Relaxed structures from a DFT study of the aqueous equilibrium [SbF3(OH)3]⁻ + HF ⇌ [SbF4(OH)2]⁻ + H2O

They can include metastable forms and fragments. Learned potentials proposed many of the starting structures.

A dissolved species (4 F, 2 H, 2 O and 1 Sb atoms, charge -1, singlet), relaxed in B3LYP-D4 in a continuum of water:
9
pbc="F F F"
Sb 0.133 0.136 -0.265
F -0.751 1.881 -0.086
F 1.829 1.088 0.005
F 0.329 0.554 -2.166
F 1.217 -1.466 -0.61
O -0.031 -0.262 1.656
O -1.547 -0.769 -0.73
H 0.754 0.04 2.145
H -1.933 -1.202 0.052

A dissolved species (4 F, 2 H, 2 O and 1 Sb atoms, charge -1, singlet), relaxed in B3LYP-D4 in a continuum of water:
9
pbc="F F F"
Sb -0.112 0.221 -0.277
F 1.399 1.417 -0.627
F -0.534 0.276 -2.186
F -1.759 -0.814 0.003
F -1.228 1.829 -0.145
O 0.323 0.307 1.643
O 0.944 -1.387 -0.699
H -0.379 -0.106 2.176
H 1.345 -1.743 0.113

A dissolved species (4 F, 2 H, 2 O and 1 Sb atoms, charge -1, singlet), relaxed in B3LYP-D4 in a continuum of water:
9
pbc="F F F"
Sb 0.113 -0.018 -0.043
F -0.617 0.562 1.691
F -1.717 -0.165 -0.753
F 1.924 0.024 0.703
F 0.842 -0.496 -1.799
O 0.254 1.849 -0.637
O 0.064 -1.904 0.509
H -0.071 2.449 0.057
H -0.791 -2.302 0.271

A dissolved species with 12 outer waters (4 F, 26 H, 14 O and 1 Sb atoms, charge -1, singlet), relaxed in B3LYP-D4 in a continuum of water:
45
pbc="F F F"
Sb -1.481 0.155 -0.994
F -0.071 1.239 -1.842
F -2.093 -0.289 -2.795
F -3.116 -0.785 -0.37
F -2.628 1.743 -1.205
O -1.054 0.812 0.792
O -0.452 -1.506 -1.024
H -0.824 0.067 1.429
H 0.308 -1.515 -0.377
O 0.433 0.075 4.813
H 0.757 0.972 4.538
H 1.199 -0.357 5.221
O 1.191 2.374 1.239
H 1.922 1.784 0.948
H 0.374 1.869 1.024
O 0.469 -2.531 -3.383
H 0.101 -2.174 -2.538
H 0.388 -3.494 -3.307
O -2.225 3.711 -3.155
H -3.103 4.074 -3.347
H -2.386 3.028 -2.476
O -2.682 -2.491 1.893
H -1.849 -2.052 2.175
H -2.946 -1.983 1.106
O -5.713 0.187 -0.822
H -6.309 -0.521 -0.536
H -4.819 -0.166 -0.656
O -0.347 -1.103 2.487
H 0.455 -1.392 1.994
H -0.035 -0.712 3.343
O 1.179 2.546 3.945
H 1.223 2.497 2.951
H 2.061 2.831 4.225
O 3.011 -1.565 -3.524
H 2.113 -1.984 -3.47
H 3.584 -2.129 -2.983
O 3.104 0.576 0.3
H 3.044 0.699 -0.689
H 4.045 0.63 0.526
O 2.652 0.878 -2.318
H 1.684 0.982 -2.244
H 2.785 0.003 -2.76
O 1.631 -1.648 0.687
H 2.257 -0.884 0.574
H 2.162 -2.453 0.603
